Relaxed surfaces of Y2Hf2O7 (Fd-3m)

Miller indices refer to the conventional cell with roughly a = 10.4 Å. A slab's termination, or an adsorbate's site, needn't be the most stable one. Unless it was free, the lattice is the bulk crystal's, which may come from another functional.

A (211) slab (20 Hf, 70 O and 20 Y atoms), relaxed in r2SCAN with the first 38 atoms held:
110
Lattice="7.3942 0 0 0 18.112 0 0 0 25.9726" pbc="T T F"
O 1.849 5.061 11.165
O 1.849 9.589 11.165
O 3.968 11.098 11.762
O 7.123 11.098 11.762
O 3.968 15.626 11.762
O 7.123 15.626 11.762
Y 0 0 11.919
Y 3.697 0 11.919
Hf 0 9.056 11.919
Hf 3.697 9.056 11.919
O 0.271 2.486 12.076
O 3.426 2.486 12.076
O 0.271 7.014 12.076
O 3.426 7.014 12.076
O 5.546 8.523 12.673
O 5.546 13.051 12.673
Hf 1.849 6.037 12.986
Y 5.546 6.037 12.986
O 1.849 12.829 12.986
Y 1.849 15.093 12.986
Hf 5.546 15.093 12.986
O 1.849 17.357 12.986
O 5.546 3.552 13.3
O 5.546 17.136 13.3
O 0.271 5.061 13.897
O 3.426 5.061 13.897
O 0.271 9.589 13.897
O 3.426 9.589 13.897
Hf 0 3.019 14.054
Hf 3.697 3.019 14.054
Y 0 12.075 14.054
Y 3.697 12.075 14.054
O 3.968 0.976 14.21
O 7.123 0.976 14.21
O 3.968 14.56 14.21
O 7.123 14.56 14.21
O 1.849 2.486 14.807
O 1.849 7.014 14.807
O 0.104 0.172 7.598
O 2.959 1.156 7.57
O 6.182 10.109 7.577
O 0.192 14.129 7.662
Hf 3.921 2.717 7.77
Y 7.327 12.131 7.872
O 5.518 6.643 8.442
O 2.038 15.881 8.523
Hf 5.599 8.594 8.634
O 5.392 2.12 8.689
O 1.652 11.166 8.715
Hf 1.691 17.889 8.65
O 1.817 6.873 8.918
Y 5.779 17.883 8.902
Y 1.788 9.076 9.074
O 5.542 15.595 9.095
O 3.19 3.776 9.22
Hf 0.191 15.059 9.441
O 0.119 3.722 9.706
O 3.979 8.741 9.765
Hf 3.625 15.303 9.775
O 3.653 17.412 9.768
Y 0.022 5.894 9.878
Y 3.588 6.004 9.901
O 7.081 8.559 9.889
O 7.069 12.937 9.888
O 0.209 17.165 9.887
O 4.062 13.174 9.959
O 1.756 1.05 10.34
O 1.831 14.419 10.635
Hf 1.725 2.985 10.699
Y 1.968 12.25 10.765
Y 5.702 2.961 10.902
O 5.453 5.259 10.931
O 5.604 0.785 11.013
Hf 5.506 12.218 10.977
O 5.453 6.815 15.042
O 5.604 11.29 14.959
Hf 5.506 17.969 14.995
Y 5.702 9.114 15.071
Y 1.968 17.937 15.208
Hf 1.725 9.09 15.274
O 1.831 15.768 15.337
O 1.756 11.024 15.633
O 4.062 17.013 16.014
O 7.081 3.515 16.084
Y 3.588 6.071 16.071
Y 0.022 6.181 16.095
O 0.209 13.022 16.085
O 7.069 17.25 16.085
O 3.979 3.334 16.207
O 3.653 12.775 16.204
Hf 3.625 14.884 16.198
O 0.119 8.353 16.267
Hf 0.191 15.128 16.532
O 3.19 8.298 16.752
Y 1.788 2.999 16.899
O 5.542 14.592 16.877
O 1.817 5.202 17.055
Y 5.779 12.304 17.07
O 1.652 0.909 17.258
Hf 5.599 3.481 17.339
O 5.392 9.955 17.283
Hf 1.691 12.298 17.322
O 2.038 14.305 17.45
O 5.518 5.432 17.53
Y 7.327 18.056 18.1
Hf 3.921 9.358 18.202
O 0.192 16.058 18.31
O 6.182 1.966 18.396
O 2.959 10.919 18.403
O 0.104 11.902 18.374
